Relaxed surfaces of Fr2Te (Pnma)

Miller indices refer to the conventional cell with roughly a = 9.2 Å, b = 5.9 Å, c = 11.7 Å. A slab's termination, or an adsorbate's site, needn't be the most stable one. Unless it was free, the lattice is the bulk crystal's, which may come from another functional.

A (110) slab (24 Fr and 12 Te atoms), relaxed in r2SCAN+rVV10 with the first 14 atoms held:
36
Lattice="10.6461 0 0 0 11.7131 0 0 0 31.3876" pbc="T T F"
Fr 7.722 8.128 13.037
Fr 2.847 2.271 13.35
Fr 3.868 6.713 14.065
Te 4.283 10.468 14.354
Te 9.861 1.245 14.533
Fr 10.275 5 14.823
Fr 0.651 9.442 15.537
Fr 6.421 3.585 15.85
Fr 7.443 10.856 16.565
Te 7.857 7.102 16.855
Te 2.789 4.611 17.033
Fr 3.203 0.857 17.323
Fr 4.225 8.128 18.037
Fr 9.995 2.271 18.35
Fr 5.944 1.729 8.352
Fr 8.568 6.882 9.134
Fr 3.314 5.158 9.572
Te 2.521 1.511 9.699
Te 7.422 10.305 9.658
Fr 3.842 9.641 10.565
Fr 9.955 3.256 11.05
Fr 0.106 10.775 11.322
Te 6.392 4.74 11.721
Te 0.761 6.948 11.768
Fr 6.63 0.949 12.421
Fr 0.442 6.805 18.966
Te 6.311 1.092 19.62
Te 0.68 10.597 19.667
Fr 6.966 4.918 20.066
Fr 7.763 9.112 20.337
Fr 3.23 3.785 20.822
Te 10.296 4.448 21.729
Te 4.551 7.367 21.688
Fr 3.758 11.014 21.816
Fr 9.149 1.026 22.254
Fr 1.128 7.585 23.036

A (111) slab (24 Fr and 12 Te atoms), relaxed in r2SCAN+rVV10 with the first 12 atoms held:
36
Lattice="10.6461 0 0 3.4975 12.7357 0 0 0 30.1065" pbc="T T F"
Fr 7.366 9.268 12.949
Fr 3.126 7.394 12.973
Fr 9.919 5.69 13.363
Fr 6.701 2.602 13.646
Te 7.78 12.607 14.689
Te 6.287 6.169 14.853
Fr 2.847 3.5 15.146
Fr 4.148 11.199 15.374
Te 11.354 8.53 15.667
Te 9.861 2.092 15.831
Fr 10.94 12.097 16.875
Fr 7.722 9.009 17.158
Fr 7.024 9.873 8.108
Fr 11.963 11.395 8.617
Fr 10.113 4.439 8.847
Fr 2.541 7.308 8.914
Te 9.73 8.257 9.97
Te 7.688 1.926 10.089
Te 4.345 10.269 10.594
Fr 4.101 0.689 10.877
Fr 6.2 5.49 10.86
Te 2.54 4.166 11.007
Fr 10.943 1.227 12.245
Fr 11.098 10.995 12.801
Fr 10.25 5.455 17.724
Fr 6.475 3.591 17.899
Fr 4.119 7.209 17.984
Fr 3.233 0.519 18.31
Te 4.069 10.78 19.067
Te 2.716 4.015 19.15
Fr 10.035 1.571 19.882
Te 7.554 6.573 20.099
Fr 11.389 9.264 20.13
Te 6.332 0.063 20.389
Fr 6.928 10.082 21.493
Fr 5.384 3.691 21.817
